Relaxed structures: Ir4In4AlB

In Ir4In4AlB, every In atom was replaced by Mg, Ga, Cd or Tl. Each began in the structure of Ir4In4AlB, and the atoms and the lattice relaxed within its symmetry.

Ir4In4AlB (C2/m), relaxed in LDA (VASP):
{"group": "C2/m", "cell": {"a": 6.601, "b": 8.178, "c": 6.608, "beta": 113.83}, "sites": [["Al", "2d", 0, 0.5, 0.5], ["B", "2a", 0, 0, 0], ["In", "8j", 0.2264, 0.2985, 0.2538], ["Ir", "4i", 0.0897, 0, 0.3437], ["Ir", "4i", 0.158, 0.5, 0.9049]]}

Ir4In4AlB (C2/m), relaxed in BEEF-vdW (VASP):
{"group": "C2/m", "cell": {"a": 6.736, "b": 8.419, "c": 6.748, "beta": 114.25}, "sites": [["Al", "2d", 0, 0.5, 0.5], ["B", "2a", 0, 0, 0], ["In", "8j", 0.2269, 0.2994, 0.2548], ["Ir", "4i", 0.0904, 0, 0.3406], ["Ir", "4i", 0.1598, 0.5, 0.9048]]}

Ir4In4AlB (C2/m), relaxed in r2SCAN+D3(BJ) (our DFT code):
{"group": "C2/m", "cell": {"a": 6.643, "b": 8.227, "c": 6.648, "beta": 114.12}, "sites": [["Al", "2d", 0, 0.5, 0.5], ["B", "2a", 0, 0, 0], ["In", "8j", 0.2261, 0.2998, 0.2547], ["Ir", "4i", 0.0903, 0, 0.3423], ["Ir", "4i", 0.1592, 0.5, 0.9046]]}

Ir4In4AlB (C2/m), relaxed in vdW-DF-cx (SIESTA):
{"group": "C2/m", "cell": {"a": 6.66, "b": 8.304, "c": 6.666, "beta": 113.92}, "sites": [["Al", "2d", 0, 0.5, 0.5], ["B", "2a", 0, 0, 0], ["In", "8j", 0.2269, 0.298, 0.2539], ["Ir", "4i", 0.0896, 0, 0.3432], ["Ir", "4i", 0.1587, 0.5, 0.9053]]}

Ir4Mg4AlB (C2/m), relaxed in PBEsol (our DFT code):
{"group": "C2/m", "cell": {"a": 6.533, "b": 8.149, "c": 6.524, "beta": 116.02}, "sites": [["Al", "2d", 0, 0.5, 0.5], ["B", "2a", 0, 0, 0], ["Ir", "4i", 0.0859, 0, 0.3531], ["Ir", "4i", 0.156, 0.5, 0.9104], ["Mg", "8j", 0.2187, 0.2913, 0.2493]]}

Ir4Mg4AlB (C2/m), relaxed in BEEF-vdW (VASP):
{"group": "C2/m", "cell": {"a": 6.647, "b": 8.167, "c": 6.632, "beta": 116.39}, "sites": [["Al", "2d", 0, 0.5, 0.5], ["B", "2a", 0, 0, 0], ["Ir", "4i", 0.0874, 0, 0.3531], ["Ir", "4i", 0.1572, 0.5, 0.9092], ["Mg", "8j", 0.2184, 0.2927, 0.2503]]}

Ir4Mg4AlB (C2/m), relaxed in HSE06 (our DFT code):
{"group": "C2/m", "cell": {"a": 6.573, "b": 8.131, "c": 6.551, "beta": 116.94}, "sites": [["Al", "2d", 0, 0.5, 0.5], ["B", "2a", 0, 0, 0], ["Ir", "4i", 0.0877, 0, 0.3532], ["Ir", "4i", 0.1576, 0.5, 0.9092], ["Mg", "8j", 0.2182, 0.2924, 0.2489]]}

Ir4Ga4AlB (C2/m), relaxed in PBEsol (our DFT code):
{"group": "C2/m", "cell": {"a": 6.516, "b": 7.356, "c": 6.542, "beta": 113.1}, "sites": [["Al", "2d", 0, 0.5, 0.5], ["B", "2a", 0, 0, 0], ["Ga", "8j", 0.2209, 0.3054, 0.2569], ["Ir", "4i", 0.0827, 0, 0.339], ["Ir", "4i", 0.1573, 0.5, 0.909]]}

Ir4Ga4AlB (C2/m), relaxed in BEEF-vdW (VASP):
{"group": "C2/m", "cell": {"a": 6.603, "b": 7.493, "c": 6.644, "beta": 113.37}, "sites": [["Al", "2d", 0, 0.5, 0.5], ["B", "2a", 0, 0, 0], ["Ga", "8j", 0.2207, 0.306, 0.2581], ["Ir", "4i", 0.0825, 0, 0.3369], ["Ir", "4i", 0.1576, 0.5, 0.9088]]}

Ir4Ga4AlB (C2/m), relaxed in HSE06 (our DFT code):
{"group": "C2/m", "cell": {"a": 6.545, "b": 7.343, "c": 6.566, "beta": 113.49}, "sites": [["Al", "2d", 0, 0.5, 0.5], ["B", "2a", 0, 0, 0], ["Ga", "8j", 0.22, 0.3069, 0.258], ["Ir", "4i", 0.0821, 0, 0.3367], ["Ir", "4i", 0.1585, 0.5, 0.9092]]}

Ir4Cd4AlB (C2/m), relaxed in PBEsol (our DFT code):
{"group": "C2/m", "cell": {"a": 6.524, "b": 8.51, "c": 6.522, "beta": 116.12}, "sites": [["Al", "2d", 0, 0.5, 0.5], ["B", "2a", 0, 0, 0], ["Cd", "8j", 0.2246, 0.287, 0.2532], ["Ir", "4i", 0.0874, 0, 0.3523], ["Ir", "4i", 0.1544, 0.5, 0.9092]]}

Ir4Cd4AlB (C2/m), relaxed in BEEF-vdW (VASP):
{"group": "C2/m", "cell": {"a": 6.634, "b": 8.796, "c": 6.634, "beta": 116.58}, "sites": [["Al", "2d", 0, 0.5, 0.5], ["B", "2a", 0, 0, 0], ["Cd", "8j", 0.226, 0.2869, 0.2534], ["Ir", "4i", 0.0893, 0, 0.3517], ["Ir", "4i", 0.1547, 0.5, 0.9078]]}

Ir4Cd4AlB (C2/m), relaxed in HSE06 (our DFT code):
{"group": "C2/m", "cell": {"a": 6.555, "b": 8.655, "c": 6.555, "beta": 117.47}, "sites": [["Al", "2d", 0, 0.5, 0.5], ["B", "2a", 0, 0, 0], ["Cd", "8j", 0.2263, 0.2863, 0.2524], ["Ir", "4i", 0.0891, 0, 0.3522], ["Ir", "4i", 0.1541, 0.5, 0.9081]]}

Ir4Tl4AlB (C2/m), relaxed in PBEsol (our DFT code):
{"group": "C2/m", "cell": {"a": 6.644, "b": 8.588, "c": 6.7, "beta": 114.12}, "sites": [["Al", "2d", 0, 0.5, 0.5], ["B", "2a", 0, 0, 0], ["Ir", "4i", 0.0899, 0, 0.3379], ["Ir", "4i", 0.1591, 0.5, 0.905], ["Tl", "8j", 0.2296, 0.2962, 0.2529]]}

Ir4Tl4AlB (C2/m), relaxed in LDA (VASP):
{"group": "C2/m", "cell": {"a": 6.619, "b": 8.518, "c": 6.672, "beta": 114.1}, "sites": [["Al", "2d", 0, 0.5, 0.5], ["B", "2a", 0, 0, 0], ["Ir", "4i", 0.09, 0, 0.3391], ["Ir", "4i", 0.1582, 0.5, 0.9046], ["Tl", "8j", 0.2297, 0.2962, 0.2529]]}

Ir4Tl4AlB (C2/m), relaxed in BEEF-vdW (VASP):
{"group": "C2/m", "cell": {"a": 6.782, "b": 8.911, "c": 6.839, "beta": 114.94}, "sites": [["Al", "2d", 0, 0.5, 0.5], ["B", "2a", 0, 0, 0], ["Ir", "4i", 0.093, 0, 0.3358], ["Ir", "4i", 0.1609, 0.5, 0.9039], ["Tl", "8j", 0.2311, 0.2975, 0.2531]]}

Ir4Tl4AlB (C2/m), relaxed in r2SCAN+D3(BJ) (our DFT code):
{"group": "C2/m", "cell": {"a": 6.664, "b": 8.611, "c": 6.722, "beta": 114.55}, "sites": [["Al", "2d", 0, 0.5, 0.5], ["B", "2a", 0, 0, 0], ["Ir", "4i", 0.0916, 0, 0.3375], ["Ir", "4i", 0.1589, 0.5, 0.9038], ["Tl", "8j", 0.2303, 0.297, 0.2529]]}

Ir4Tl4AlB (C2/m), relaxed in HSE06 (our DFT code):
{"group": "C2/m", "cell": {"a": 6.66, "b": 8.599, "c": 6.745, "beta": 114.69}, "sites": [["Al", "2d", 0, 0.5, 0.5], ["B", "2a", 0, 0, 0], ["Ir", "4i", 0.0905, 0, 0.3349], ["Ir", "4i", 0.1592, 0.5, 0.9037], ["Tl", "8j", 0.2308, 0.2972, 0.2528]]}

Ir4Tl4AlB (C2/m), relaxed in vdW-DF-cx (SIESTA):
{"group": "C2/m", "cell": {"a": 6.681, "b": 8.674, "c": 6.728, "beta": 114.22}, "sites": [["Al", "2d", 0, 0.5, 0.5], ["B", "2a", 0, 0, 0], ["Ir", "4i", 0.0904, 0, 0.3387], ["Ir", "4i", 0.1592, 0.5, 0.9051], ["Tl", "8j", 0.2302, 0.2957, 0.2525]]}

Ir4Cd4AlB (C2/m), held on the lattice of Ir4In4AlB, relaxed in r2SCAN (our DFT code):
{"group": "C2/m", "cell": {"a": 6.669, "b": 8.273, "c": 6.676, "beta": 114.11}, "sites": [["Al", "2d", 0, 0.5, 0.5], ["B", "2a", 0, 0, 0], ["Cd", "8j", 0.2226, 0.2947, 0.2515], ["Ir", "4i", 0.0906, 0, 0.353], ["Ir", "4i", 0.16, 0.5, 0.9046]]}

Ir4Cd4AlB (C2/m), held on the lattice of Ir4In4AlB, relaxed in PBEsol (our DFT code):
{"group": "C2/m", "cell": {"a": 6.626, "b": 8.246, "c": 6.634, "beta": 113.84}, "sites": [["Al", "2d", 0, 0.5, 0.5], ["B", "2a", 0, 0, 0], ["Cd", "8j", 0.2228, 0.2936, 0.2525], ["Ir", "4i", 0.0887, 0, 0.3519], ["Ir", "4i", 0.1589, 0.5, 0.9063]]}

Ir4Cd4AlB (C2/m), held on the lattice of Ir4In4AlB, relaxed in BEEF-vdW (VASP):
{"group": "C2/m", "cell": {"a": 6.736, "b": 8.419, "c": 6.749, "beta": 114.26}, "sites": [["Al", "2d", 0, 0.5, 0.5], ["B", "2a", 0, 0, 0], ["Cd", "8j", 0.2232, 0.2941, 0.2528], ["Ir", "4i", 0.0904, 0, 0.3515], ["Ir", "4i", 0.1608, 0.5, 0.905]]}

Ir4Cd4AlB (C2/m), held on the lattice of Ir4In4AlB, relaxed in HSE06 (our DFT code):
{"group": "C2/m", "cell": {"a": 6.652, "b": 8.26, "c": 6.665, "beta": 114.35}, "sites": [["Al", "2d", 0, 0.5, 0.5], ["B", "2a", 0, 0, 0], ["Cd", "8j", 0.2226, 0.2942, 0.2513], ["Ir", "4i", 0.0903, 0, 0.3524], ["Ir", "4i", 0.1611, 0.5, 0.9051]]}
